Relaxed point defects in In2SbP (I-42d)

Each is one defect in a periodic cell, named by the atoms that it adds and removes. Nearby atoms may have rearranged, and its site needn't be the most stable one. Unless it was free, the lattice is the bulk crystal's, which may come from another functional.

One interstitial P atom (In24P13Sb12, charge -3), loosely relaxed in r2SCAN:
49
Lattice="3.1173 -9.3519 -6.1905 3.1173 9.3519 -6.1905 9.3519 -3.1173 6.1905" pbc="T T T"
Sb 6.216 -0.197 -12.184
Sb 6.422 -2.986 -9.163
Sb 6.269 3.022 -9.219
In 4.76 -4.878 -7.85
In 4.856 1.059 -7.651
In 7.983 -1.324 -7.611
P 6.257 -6.272 -6.199
Sb 3.152 -3.185 -6.153
P 6.235 6.215 -6.204
P 6.407 -0.108 -6.055
P 12.528 -0.056 -6.089
Sb 9.405 3.066 -6.143
Sb 9.399 -3.025 -6.023
In 4.564 4.635 -4.869
In 13.509 -4.963 -4.804
In 4.921 -7.828 -4.626
In 7.641 -4.754 -4.624
In 4.915 -1.619 -4.592
In 7.63 1.543 -4.524
In 11.231 -1.574 -4.449
P 6.023 3.146 -3.33
P 6.334 -9.327 -3.059
Sb 9.474 -6.294 -3.105
P 12.569 -3.275 -3.07
P 6.267 -3.201 -3.059
Sb 3.124 0.01 -3.129
Sb 9.411 0.031 -2.954
P 12.423 3.1 -3.002
In 7.327 4.828 -1.961
In 4.71 1.785 -1.597
In 7.924 -8.021 -1.504
In 4.695 -4.524 -1.5
In 10.932 -4.488 -1.484
In 7.794 -1.796 -1.515
In 1.579 -1.738 -1.541
In 11.021 -10.83 -1.364
In 10.624 2.075 -1.347
Sb 12.484 -0.211 -0.42
P 8.705 3.521 -0.43
P 9.359 -3.132 0.042
Sb 6.293 0.074 -0.032
P 10.839 1.836 1.22
In 8.239 1.636 1.407
In 4.496 -1.488 1.461
In 10.766 -1.428 1.482
In 8.006 -4.672 1.608
In 10.716 -7.815 1.671
Sb 6.241 -2.993 3.051
P 9.314 -0.118 3.213

One interstitial P atom (In24P13Sb12, charge +2, atomic moments summing to 0.5 μB), loosely relaxed in r2SCAN:
49
Lattice="3.1173 -9.3519 -6.1905 3.1173 9.3519 -6.1905 9.3519 -3.1173 6.1905" pbc="T T T"
Sb 6.237 -3.112 -9.28
P 9.365 -0.017 -9.274
In 4.797 1.301 -7.775
In 7.836 -1.379 -7.728
In 4.705 -4.861 -7.641
P 6.268 -6.24 -6.16
Sb 3.133 -3.097 -6.156
P 6.28 -0.027 -6.186
Sb 3.162 3.098 -6.207
Sb 9.331 3.126 -6.173
P 6.237 6.211 -6.181
Sb 9.388 -3.137 -6.143
In 4.924 -7.785 -4.61
In 7.561 -4.65 -4.618
In 13.882 -4.556 -4.625
In 4.913 -1.545 -4.635
In 11.146 -1.528 -4.642
In 7.573 1.571 -4.641
In 4.905 4.681 -4.621
Sb 3.149 -6.21 -3.097
P 6.238 -3.095 -3.088
P 12.497 -3.06 -3.087
Sb 3.153 -0.021 -3.066
Sb 9.336 -0.005 -3.128
P 6.234 3.102 -3.084
Sb 9.261 -6.15 -2.972
In 10.964 1.744 -1.694
In 10.998 -4.453 -1.551
In 7.837 -1.786 -1.566
In 7.763 4.496 -1.575
In 10.872 -10.702 -1.523
In 7.738 -8.015 -1.499
In 4.696 -4.448 -1.54
In 1.59 -1.782 -1.526
In 4.663 1.792 -1.548
Sb 6.156 -0.095 -0.078
P 9.36 -9.318 -0.002
P 9.363 -3.16 -0.047
Sb 0.069 0.056 -0.04
P 9.44 3.01 0.152
P 10.484 1.377 1.348
In 8.028 -4.699 1.51
In 10.744 -1.715 1.514
In 10.725 -7.791 1.553
In 4.437 -1.598 1.576
In 7.597 1.578 1.555
P 9.443 0.104 2.95
P 9.403 -6.199 3.068
Sb 6.284 -3.136 3.072

One interstitial Sb atom (In24P12Sb13, charge +1), loosely relaxed in r2SCAN:
49
Lattice="3.1173 -9.3519 -6.1905 3.1173 9.3519 -6.1905 9.3519 -3.1173 6.1905" pbc="T T T"
Sb 6.23 -0.025 -12.321
Sb 5.691 -2.927 -8.909
In 7.799 -1.369 -7.82
In 4.692 1.442 -7.724
In 4.443 -5.058 -7.564
Sb 9.366 -3.128 -6.296
P 6.19 -0.032 -6.278
P 6.21 -6.264 -6.191
P 12.462 -0.013 -6.197
Sb 9.369 3.064 -6.222
Sb 3.282 5.584 -5.265
In 7.541 1.502 -4.755
In 7.651 -4.685 -4.745
In 4.853 -1.563 -4.69
In 10.999 -1.473 -4.702
In 5.764 4.745 -4.69
In 4.879 -7.811 -4.622
In 13.586 -4.429 -4.533
P 6.343 -3.085 -3.256
Sb 9.218 -0.006 -3.174
P 6.259 -9.382 -3.139
Sb 3.138 -6.196 -3.109
Sb 9.336 -6.229 -3.115
Sb 3.067 -0.077 -3.086
Sb 9.365 6.183 -3.097
P 12.284 -2.888 -3.011
P 6.347 3.002 -3.045
P 12.451 3.081 -3.044
In 4.924 -4.506 -1.739
In 10.752 1.742 -1.667
In 7.808 -8.036 -1.567
In 7.757 -1.776 -1.552
In 4.581 1.753 -1.602
In 10.87 -10.777 -1.504
In 10.846 -4.444 -1.55
In 7.85 4.42 -1.511
In 1.565 -1.881 -1.429
P 3.571 -3.007 -0.206
Sb 6.299 0.108 -0.063
Sb 12.351 -6.227 0.045
P 9.258 -3.169 -0.003
Sb 12.158 -0.138 -0.037
P 9.39 3.151 0.057
In 4.657 -1.455 1.539
In 10.635 -7.806 1.583
In 7.989 -4.748 1.561
In 10.553 -1.694 1.643
In 8.021 1.608 1.564
P 9.248 -0.059 3.112

One interstitial Sb atom (In24P12Sb13, charge +3), loosely relaxed in r2SCAN:
49
Lattice="3.1173 -9.3519 -6.1905 3.1173 9.3519 -6.1905 9.3519 -3.1173 6.1905" pbc="T T T"
Sb 6.019 0.076 -9.513
Sb 6.266 -3.102 -9.338
In 4.624 -4.859 -7.807
In 7.955 -1.453 -7.607
In 4.47 1.623 -7.445
P 6.364 -6.092 -6.357
P 6.188 0.01 -6.276
Sb 9.492 -3.219 -6.157
Sb 3.154 -3.135 -6.187
In 13.666 -4.961 -4.923
In 5.094 -7.628 -4.842
In 4.869 -1.539 -4.652
In 11.202 -1.535 -4.689
In 7.605 1.535 -4.73
In 4.945 4.703 -4.714
In 7.626 -4.65 -4.632
P 6.188 -9.365 -3.179
Sb 3.09 -6.215 -3.159
P 6.243 -3.104 -3.156
P 12.621 -3.098 -3.162
Sb 9.333 -0.076 -3.191
P 6.229 3.089 -3.223
Sb 9.382 -6.221 -3.124
Sb 3.091 0.026 -3.124
In 10.858 1.757 -1.737
In 7.776 4.469 -1.734
In 10.853 -10.664 -1.596
In 7.768 -7.985 -1.623
In 4.778 -4.489 -1.579
In 10.999 -4.506 -1.562
In 1.639 -1.866 -1.631
In 7.791 -1.788 -1.578
In 4.724 1.765 -1.641
P 9.183 2.951 -0.215
P 9.325 -9.333 -0.079
P 3.17 -3.161 -0.08
P 9.395 -3.125 -0.096
Sb 6.202 -0.024 -0.076
Sb 6.27 -6.252 -0.032
Sb 12.245 0.206 0.146
In 10.653 -7.779 1.448
In 8.051 -4.665 1.456
In 4.466 -1.571 1.482
In 7.912 1.491 1.515
In 10.608 -1.611 1.565
P 9.358 -6.23 3.029
Sb 6.274 -3.114 3.004
P 9.313 -0.001 3.066
Sb 9.398 -3.109 6.078

One interstitial Sb atom (In24P12Sb13, charge -1), loosely relaxed in r2SCAN:
49
Lattice="3.1173 -9.3519 -6.1905 3.1173 9.3519 -6.1905 9.3519 -3.1173 6.1905" pbc="T T T"
Sb 6.136 -3.271 -9.431
In 4.628 1.474 -8.329
In 7.719 -1.464 -8.06
In 4.638 -4.911 -7.718
P 6.826 0.715 -7.357
Sb 3.233 2.988 -6.262
P 6.206 -6.253 -6.186
P 6.192 6.197 -6.169
Sb 15.464 -3.107 -6.109
Sb 9.12 -2.96 -6.131
Sb 9.225 2.928 -6.054
Sb 5.465 0.479 -5.278
In 11.007 -1.443 -4.755
In 4.922 4.557 -4.66
In 4.842 -7.791 -4.647
In 7.576 -4.762 -4.598
In 13.704 -4.718 -4.619
In 4.765 -1.943 -4.283
In 7.666 1.582 -4.07
Sb 3.074 -5.954 -3.412
P 6.281 -9.404 -3.274
P 12.266 -3.111 -3.273
P 12.385 3.138 -3.056
Sb 9.292 6.258 -3.075
Sb 9.347 -6.273 -3.039
P 6.273 -3.382 -2.87
Sb 3.013 -0.092 -2.909
Sb 9.51 -0.06 -2.862
P 6.232 3.308 -2.85
In 10.894 -10.693 -1.581
In 7.66 -8.034 -1.591
In 10.863 -4.383 -1.548
In 7.828 -1.851 -1.515
In 4.649 1.778 -1.537
In 4.571 -4.662 -1.414
In 1.414 -1.796 -1.41
In 10.982 1.798 -1.345
In 7.7 4.693 -1.343
P 9.303 -9.309 -0.084
Sb 12.448 -6.161 -0.078
Sb 6.288 0.001 -0.076
P 9.253 3.14 0.001
P 9.322 -3.168 0.095
In 10.547 -7.587 1.379
In 4.536 -1.564 1.424
In 7.875 -4.73 1.565
In 10.776 -1.623 1.571
In 7.985 1.536 1.57
P 9.373 -0.034 3.069

One interstitial Sb atom (In24P12Sb13, charge -3), loosely relaxed in r2SCAN:
49
Lattice="3.1173 -9.3519 -6.1905 3.1173 9.3519 -6.1905 9.3519 -3.1173 6.1905" pbc="T T T"
Sb 6.18 3.05 -9.267
Sb 7.312 -3.687 -8.487
In 4.68 -4.834 -7.92
In 8.076 -1.201 -7.653
In 4.859 1.123 -7.595
P 6.154 -6.28 -6.242
Sb 9.301 3.071 -6.182
Sb 15.496 -3.175 -6.139
P 6.407 -0.177 -6.104
Sb 9.465 -2.984 -6.011
In 4.816 4.504 -4.892
In 7.578 -4.688 -4.762
In 13.348 -4.52 -4.818
In 4.841 -7.798 -4.667
In 4.884 -1.635 -4.629
In 7.712 1.368 -4.558
In 11.22 -1.409 -4.462
P 6.125 2.889 -3.332
P 6.32 -9.271 -3.153
Sb 9.367 -6.212 -3.139
P 6.25 -3.19 -3.1
Sb 3.073 -0.056 -3.117
P 12.401 3.073 -3.119
Sb 9.216 6.165 -3.1
P 12.488 -3.052 -2.992
Sb 9.488 0.079 -2.876
In 7.257 4.553 -1.79
In 10.853 -10.797 -1.558
In 4.648 -4.512 -1.579
In 1.469 -1.793 -1.573
In 7.784 -1.756 -1.578
In 4.629 1.73 -1.581
In 7.849 -7.937 -1.546
In 10.876 -4.438 -1.541
In 10.837 2.081 -1.234
Sb 12.454 -0.229 -0.326
P 8.795 3.384 -0.211
Sb 12.498 -6.244 -0.082
P 3.08 -3.142 -0.063
P 9.367 -9.347 -0.008
P 9.283 -3.139 0.004
Sb 6.232 0.013 -0.021
In 10.715 -7.772 1.535
In 7.944 -4.7 1.55
In 4.461 -1.569 1.487
In 10.731 -1.553 1.476
In 8.086 1.604 1.514
Sb 11.409 2.392 1.655
P 9.26 -0.11 3.077

One interstitial Sb atom (In24P12Sb13, charge +2, atomic moments summing to 0.5 μB), loosely relaxed in r2SCAN:
49
Lattice="3.1173 -9.3519 -6.1905 3.1173 9.3519 -6.1905 9.3519 -3.1173 6.1905" pbc="T T T"
Sb 6.216 -0.038 -12.326
Sb 5.859 -2.965 -8.988
In 7.854 -1.329 -7.77
In 4.773 1.405 -7.785
In 4.518 -5.058 -7.633
P 6.222 -6.27 -6.183
Sb 9.342 -3.147 -6.237
P 6.231 -0.013 -6.246
Sb 3.1 5.955 -5.54
In 5.4 4.445 -4.783
In 7.603 -4.694 -4.676
In 4.905 -1.58 -4.695
In 11.022 -1.471 -4.717
In 7.573 1.529 -4.705
In 4.886 -7.823 -4.629
In 13.532 -4.42 -4.474
P 6.292 -3.1 -3.171
P 6.267 -9.367 -3.127
Sb 3.153 -6.187 -3.145
Sb 9.351 -6.221 -3.104
Sb 9.221 -0.058 -3.143
Sb 3.145 -0.019 -3.146
P 12.484 3.094 -3.088
Sb 9.352 6.165 -3.093
P 12.274 -2.87 -2.972
P 6.298 2.994 -3.004
In 10.787 1.707 -1.721
In 7.81 -8.012 -1.569
In 4.827 -4.499 -1.646
In 1.618 -1.77 -1.585
In 10.849 -10.774 -1.527
In 10.855 -4.452 -1.525
In 7.746 -1.802 -1.502
In 4.619 1.707 -1.518
In 7.827 4.441 -1.508
P 3.325 -3.109 -0.097
P 9.351 -9.351 -0.016
Sb 6.259 -6.268 -0.012
Sb 12.439 -6.223 -0.01
P 9.315 -3.135 0.021
Sb 6.253 0.014 0.013
Sb 12.401 -0.05 0.031
P 9.383 3.12 0.06
In 10.684 -7.787 1.525
In 8.005 -4.715 1.555
In 4.548 -1.562 1.571
In 10.627 -1.616 1.612
In 7.996 1.568 1.574
P 9.269 -0.069 3.111

One interstitial In atom (In25P12Sb12, charge +3), relaxed in r2SCAN:
49
Lattice="3.1173 -9.3519 -6.1905 3.1173 9.3519 -6.1905 9.3519 -3.1173 6.1905" pbc="T T T"
Sb 6.308 -3.095 -9.19
In 4.812 1.218 -7.861
In 4.655 -4.915 -7.563
In 7.95 -1.229 -7.59
Sb 3.17 3.111 -6.284
P 6.234 -0.009 -6.159
Sb 9.334 3.117 -6.188
P 6.253 -6.273 -6.144
Sb 9.358 -3.164 -6.148
In 13.854 -4.531 -4.67
In 11.114 -1.536 -4.658
In 4.869 -7.782 -4.592
In 7.549 -4.681 -4.612
In 4.899 -1.584 -4.629
In 7.586 1.577 -4.639
In 4.983 4.681 -4.648
P 6.246 -9.346 -3.101
Sb 3.11 -6.193 -3.081
P 6.226 -3.125 -3.091
P 12.44 -3.103 -3.1
Sb 3.16 -0.01 -3.09
Sb 9.317 -0.026 -3.124
P 6.231 3.088 -3.078
Sb 9.302 -6.199 -3.041
In 10.903 1.79 -1.736
In 10.933 -4.482 -1.551
In 1.581 -1.778 -1.573
In 7.796 -1.795 -1.569
In 7.759 4.52 -1.619
In 10.842 -10.734 -1.49
In 7.769 -7.993 -1.527
In 4.692 -4.454 -1.525
In 4.662 1.769 -1.531
P 9.342 -3.152 -0.057
Sb 6.184 -0.071 -0.059
P 9.333 -9.338 -0.004
Sb 12.45 -6.215 0.032
P 3.126 -3.1 -0.016
Sb 0.069 0.031 -0.04
P 9.38 3.108 0.009
In 10.687 -7.807 1.54
In 8.013 -4.696 1.498
In 10.699 -1.722 1.539
In 7.75 1.553 1.531
In 4.451 -1.581 1.569
In 10.881 1.553 1.561
P 9.387 -6.198 3.044
Sb 6.274 -3.126 3.057
P 9.358 -0.016 3.063

One interstitial In atom (In25P12Sb12, charge +1), relaxed in r2SCAN:
49
Lattice="3.1173 -9.3519 -6.1905 3.1173 9.3519 -6.1905 9.3519 -3.1173 6.1905" pbc="T T T"
Sb 6.217 3.103 -9.291
Sb 6.217 -3.136 -9.18
In 4.637 -4.931 -7.676
In 7.852 -1.341 -7.74
In 4.695 1.349 -7.723
P 6.238 -6.248 -6.168
Sb 9.337 -3.175 -6.205
P 6.244 -0.037 -6.235
P 12.447 0.002 -6.193
Sb 9.34 3.101 -6.192
P 6.205 6.209 -6.177
In 3.096 6.233 -6.078
In 4.926 -1.602 -4.686
In 11.088 -1.576 -4.706
In 7.567 1.522 -4.69
In 4.887 -7.794 -4.621
In 7.57 -4.687 -4.608
In 13.702 -4.544 -4.467
In 4.989 4.526 -4.475
Sb 9.214 -0.159 -3.198
Sb 3.24 0.116 -3.227
P 6.249 -9.358 -3.106
Sb 9.352 -6.234 -3.085
P 6.196 -3.146 -3.079
P 12.482 3.105 -3.083
Sb 9.341 6.203 -3.07
P 12.349 -3.02 -2.997
P 6.34 3 -2.991
In 10.772 1.583 -1.753
In 1.722 -1.61 -1.707
In 10.867 -10.688 -1.557
In 7.786 -8.002 -1.551
In 4.641 -4.497 -1.531
In 10.851 -4.472 -1.495
In 7.717 -1.822 -1.49
In 4.702 1.741 -1.463
In 7.849 4.437 -1.482
Sb 12.464 -12.425 -0.007
Sb 12.451 -6.237 0.006
P 9.304 -3.138 0.038
Sb 12.453 -0.036 -0.003
P 9.415 3.08 0.025
Sb 6.235 -0.029 0.068
In 10.689 -7.801 1.542
In 10.643 -1.546 1.541
In 7.979 -4.713 1.576
In 4.455 -1.611 1.574
In 8.014 1.569 1.572
P 9.338 -0.007 3.116

In in place of one P atom (In25P11Sb12, charge -2), loosely relaxed in r2SCAN:
48
Lattice="3.1173 -9.3519 -6.1905 3.1173 9.3519 -6.1905 9.3519 -3.1173 6.1905" pbc="T T T"
Sb 6.238 -3.118 -9.312
Sb 6.182 3.129 -9.302
In 7.899 -1.31 -7.882
In 4.516 1.328 -7.839
In 4.655 -4.831 -7.72
Sb 9.295 -3.142 -6.258
P 6.202 -6.233 -6.193
Sb 15.563 -3.129 -6.166
In 6.228 0.006 -6.248
P 12.437 -0.023 -6.23
P 6.257 6.207 -6.189
Sb 9.405 3.075 -6.08
In 10.982 -1.535 -4.735
In 4.86 -7.781 -4.63
In 7.58 -4.694 -4.641
In 13.787 -4.674 -4.607
In 4.954 -1.673 -4.555
In 4.872 4.668 -4.639
In 7.516 1.624 -4.519
P 6.351 -9.355 -3.237
P 12.332 -3.085 -3.228
Sb 9.36 -6.235 -3.086
Sb 3.122 -0.04 -3.079
Sb 9.374 0.054 -3.074
P 6.249 -3.241 -2.984
P 6.225 3.216 -2.994
In 10.915 -10.712 -1.555
In 7.768 -7.997 -1.563
In 10.937 -4.446 -1.562
In 7.857 -1.787 -1.585
In 4.648 1.784 -1.556
In 4.69 -4.593 -1.472
In 1.564 -1.764 -1.513
In 10.912 1.8 -1.515
In 7.82 4.497 -1.472
Sb 6.295 0.012 -0.076
Sb 12.425 -6.225 0.039
P 9.411 -3.083 0.005
Sb 12.467 0.048 -0.035
P 9.351 3.116 0.028
In 10.661 -7.803 1.509
In 8.075 -4.658 1.528
In 4.568 -1.574 1.458
In 10.769 -1.528 1.56
In 7.998 1.547 1.559
P 9.365 -6.232 3.111
Sb 6.262 -3.14 3.083
P 9.365 0.001 3.105

In in place of one P atom (In25P11Sb12, charge -1, atomic moments summing to 0.5 μB), relaxed in r2SCAN:
48
Lattice="3.1173 -9.3519 -6.1905 3.1173 9.3519 -6.1905 9.3519 -3.1173 6.1905" pbc="T T T"
Sb 6.201 -3.161 -9.359
In 7.822 -1.321 -7.992
In 4.594 1.341 -7.96
In 4.645 -4.846 -7.711
P 6.225 -6.221 -6.21
Sb 9.248 -3.071 -6.245
Sb 15.557 -3.122 -6.169
In 6.23 0.001 -6.168
P 12.441 -0.021 -6.233
Sb 3.178 3.092 -6.21
P 6.257 6.21 -6.178
Sb 9.424 3.095 -6.082
In 4.88 -7.773 -4.673
In 11.007 -1.524 -4.723
In 7.57 -4.678 -4.637
In 13.777 -4.682 -4.645
In 4.911 4.648 -4.64
In 4.877 -1.676 -4.527
In 7.591 1.64 -4.502
P 6.33 -9.33 -3.226
Sb 3.112 -6.189 -3.151
P 12.341 -3.115 -3.22
Sb 9.356 -6.222 -3.095
P 12.479 3.109 -3.061
P 6.234 -3.225 -2.991
Sb 3.098 -0.036 -3.043
Sb 9.392 0.024 -3.039
P 6.246 3.205 -2.992
In 10.923 -10.702 -1.563
In 7.772 -7.985 -1.558
In 7.835 -1.797 -1.567
In 4.665 1.778 -1.555
In 4.7 -4.573 -1.458
In 10.923 -4.456 -1.547
In 1.553 -1.776 -1.492
In 10.935 1.767 -1.5
In 7.8 4.531 -1.475
Sb 6.285 0.007 -0.056
Sb 12.412 -6.24 0.04
P 9.402 -3.092 0.014
P 9.338 3.109 0.007
In 10.635 -7.797 1.51
In 4.554 -1.571 1.479
In 8.075 -4.656 1.554
In 10.761 -1.548 1.568
In 7.995 1.554 1.558
Sb 6.259 -3.126 3.094
P 9.369 0.007 3.092

In in place of one Sb atom (In25P12Sb11, charge -2), relaxed in r2SCAN:
48
Lattice="3.1173 -9.3519 -6.1905 3.1173 9.3519 -6.1905 9.3519 -3.1173 6.1905" pbc="T T T"
Sb 6.202 -3.107 -9.314
In 7.807 -1.365 -7.774
In 4.684 1.367 -7.775
In 4.701 -4.895 -7.747
In 3.118 -9.344 -6.195
P 6.264 -6.224 -6.184
Sb 3.124 -3.129 -6.19
Sb 9.372 -3.113 -6.199
P 6.247 -0.004 -6.223
In 4.881 -7.886 -4.728
In 13.836 -4.584 -4.729
In 4.882 -1.533 -4.655
In 7.589 1.553 -4.657
In 7.603 -4.667 -4.645
In 11.144 -1.558 -4.642
In 4.877 4.687 -4.645
P 6.263 -9.339 -3.077
Sb 3.176 -6.249 -3.128
Sb 9.353 -6.236 -3.084
P 6.236 -3.111 -3.103
P 12.438 -3.137 -3.068
Sb 3.103 -0.042 -3.076
Sb 9.347 -0.012 -3.095
P 6.235 3.111 -3.113
In 4.67 -4.475 -1.555
In 4.663 1.766 -1.567
In 10.916 1.776 -1.56
In 7.812 4.476 -1.578
In 11.017 -10.707 -1.474
In 7.798 -8.014 -1.52
In 10.893 -4.458 -1.513
In 1.458 -1.764 -1.451
In 7.774 -1.762 -1.525
P 9.353 -9.349 -0.01
Sb 6.242 -6.226 -0.001
P 3.127 -3.147 -0.019
P 9.323 -3.12 0.03
Sb 6.201 -0.001 0.012
Sb 12.468 -0.011 -0.004
P 9.339 3.116 -0.021
In 8.001 1.578 1.514
In 10.707 -7.83 1.552
In 7.975 -4.679 1.595
In 4.433 -1.59 1.56
In 10.702 -1.559 1.578
P 9.369 -6.266 3.066
Sb 6.248 -3.06 3.117
P 9.34 0.044 3.061

In in place of one Sb atom (In25P12Sb11, charge -1, atomic moments summing to 0.5 μB), relaxed in r2SCAN:
48
Lattice="3.1173 -9.3519 -6.1905 3.1173 9.3519 -6.1905 9.3519 -3.1173 6.1905" pbc="T T T"
Sb 6.206 -3.046 -9.374
In 4.701 -4.834 -7.777
In 7.797 -1.332 -7.786
In 4.676 1.348 -7.767
P 6.291 -6.158 -6.227
Sb 3.125 -3.114 -6.187
Sb 9.374 -3.093 -6.232
P 6.236 -0.007 -6.212
P 12.436 0.039 -6.179
P 6.291 6.173 -6.18
In 3.131 9.324 -6.192
In 4.911 -7.799 -4.796
In 13.734 -4.613 -4.777
In 7.623 -4.635 -4.652
In 7.58 1.554 -4.657
In 4.88 -1.538 -4.635
In 11.113 -1.545 -4.64
In 4.876 4.677 -4.646
P 6.243 -9.325 -3.124
Sb 3.168 -6.273 -3.125
Sb 9.357 -6.225 -3.095
P 6.241 -3.114 -3.101
P 12.435 -3.127 -3.093
Sb 3.092 -0.041 -3.053
Sb 9.326 -0.01 -3.089
P 6.228 3.108 -3.111
In 7.778 -7.992 -1.554
In 4.697 -4.501 -1.562
In 4.667 1.766 -1.564
In 10.917 1.756 -1.564
In 7.797 4.457 -1.573
In 10.896 -4.459 -1.521
In 7.771 -1.768 -1.519
In 10.937 -10.662 -1.43
In 1.517 -1.813 -1.415
Sb 6.256 -6.23 0.023
P 9.336 -3.12 0.023
Sb 6.198 -0.012 0.017
Sb 12.466 -0.018 0.001
P 9.305 3.056 -0.027
In 10.724 -7.822 1.563
In 8.026 -4.694 1.593
In 4.464 -1.599 1.583
In 10.705 -1.573 1.583
In 7.982 1.531 1.553
P 9.396 -6.269 3.098
Sb 6.291 -3.102 3.146
P 9.353 0.003 3.112

One P vacancy (In64P31Sb32, charge +3), relaxed in r2SCAN:
127
Lattice="0 -12.4692 -12.381 -12.4692 0 -12.381 12.4692 0 -12.381" pbc="T T T"
In -1.919 -10.765 -32.9
In -4.949 -10.908 -29.424
In -1.338 -7.727 -29.403
In 1.699 -10.545 -28.984
P 6.228 -9.347 -27.856
Sb -3.145 -12.367 -27.805
P -0.042 -9.241 -27.757
In -7.801 -10.691 -26.337
In 4.675 -10.656 -26.285
In -4.677 -7.996 -26.305
In -1.573 -4.438 -26.338
In -1.533 -10.672 -26.211
In 1.583 -7.9 -26.227
Sb -6.193 -12.425 -24.799
Sb -0.005 -12.459 -24.703
P -3.127 -9.321 -24.734
P 3.114 -9.325 -24.739
Sb -0.038 -6.173 -24.736
In -10.688 -10.951 -23.312
In 7.914 -10.872 -23.307
In -1.793 -1.506 -23.317
In -4.452 -10.901 -23.191
In 1.781 -10.887 -23.188
In -8.005 -7.787 -23.215
In -1.769 -7.773 -23.187
In 4.471 -7.756 -23.203
In -4.473 -4.675 -23.222
In 1.798 -4.668 -23.243
P -9.254 -12.434 -21.759
P -3.115 -12.458 -21.651
P 3.112 -12.461 -21.657
Sb -12.38 -9.33 -21.725
Sb -6.236 -9.337 -21.67
Sb -0.005 -9.341 -21.663
Sb 6.225 -9.338 -21.67
P -3.13 -6.217 -21.656
P 3.108 -6.206 -21.66
P 9.356 -6.238 -21.656
Sb -0.095 -3.135 -21.744
P -9.346 -6.248 -21.648
In 1.897 -1.689 -20.527
In -7.725 -11.139 -20.119
In -1.551 -11.113 -20.109
In 4.658 -11.096 -20.129
In -4.68 -7.581 -20.113
In 1.56 -7.581 -20.132
In 7.761 -7.556 -20.13
In -10.923 -7.538 -20.088
In -7.792 -4.882 -20.112
In -1.546 -4.931 -20.104
In 4.684 -4.881 -20.12
In -4.754 -1.318 -20.13
P -6.202 -12.468 -18.564
P 0.002 -12.46 -18.57
P 6.195 -12.458 -18.573
Sb -9.318 -9.339 -18.621
Sb -3.124 -9.347 -18.578
Sb 3.112 -9.334 -18.578
P -0.004 -6.259 -18.568
P -6.231 -6.226 -18.573
P 6.225 -6.221 -18.562
Sb -3.147 -3.117 -18.641
Sb 9.352 -3.117 -18.568
Sb 9.326 -9.313 -18.515
Sb 3.112 -3.131 -18.508
In -4.874 -10.891 -17.015
In 1.349 -10.898 -17.039
In -7.562 -7.769 -17.012
In -1.366 -7.809 -17.021
In 4.875 -7.787 -17.033
In -4.896 -4.679 -17.019
In 1.315 -4.729 -17.011
In 7.579 -4.662 -17.032
In -11.107 -4.648 -17.023
In -7.6 -1.566 -17.021
In 4.93 -1.546 -17.042
In -1.707 -1.911 -16.618
Sb -3.118 -12.467 -15.49
Sb 3.117 -12.457 -15.493
P 0.002 -9.347 -15.489
P 6.234 -9.332 -15.481
Sb -9.346 -6.219 -15.486
Sb -3.119 -6.229 -15.484
Sb 3.122 -6.229 -15.472
Sb 9.332 -6.225 -15.475
P -6.22 -3.101 -15.484
P 6.219 -3.121 -15.481
P 0.028 -3.208 -15.371
Sb 3.141 -0.083 -15.409
In -1.578 -10.678 -13.963
In -10.888 -1.776 -13.964
In 7.789 -1.761 -13.961
In -4.682 -7.983 -13.938
In 1.562 -8.012 -13.95
In -7.776 -4.463 -13.944
In 4.666 -4.461 -13.921
In -4.675 -1.785 -13.909
In -1.594 -4.545 -13.834
In 1.524 -1.781 -13.823
Sb -0.001 -12.465 -12.455
P -3.121 -9.339 -12.396
P 3.129 -9.341 -12.397
Sb -6.234 -6.225 -12.384
Sb 6.227 -6.232 -12.383
P -9.335 -3.107 -12.4
P -3.124 -3.117 -12.351
P 9.326 -3.115 -12.402
Sb 6.193 -0.022 -12.418
Sb 0.035 -6.272 -12.348
P 3.121 -3.132 -12.347
In -7.908 -1.571 -10.916
In -1.79 -7.777 -10.845
In -4.479 -4.687 -10.815
In 1.772 -4.681 -10.795
In -1.782 -1.56 -10.798
In 4.452 -1.548 -10.812
P 9.246 -0.021 -9.384
Sb -6.232 -3.111 -9.274
Sb 0.003 -3.112 -9.276
Sb 6.228 -3.125 -9.294
In -1.563 -4.868 -7.742
In -4.658 -1.354 -7.738
In 1.553 -1.338 -7.731
P -0.002 -6.2 -6.185
Sb 3.12 -3.112 -6.201
In -1.346 -1.552 -4.655
P -0.001 -3.107 -3.107
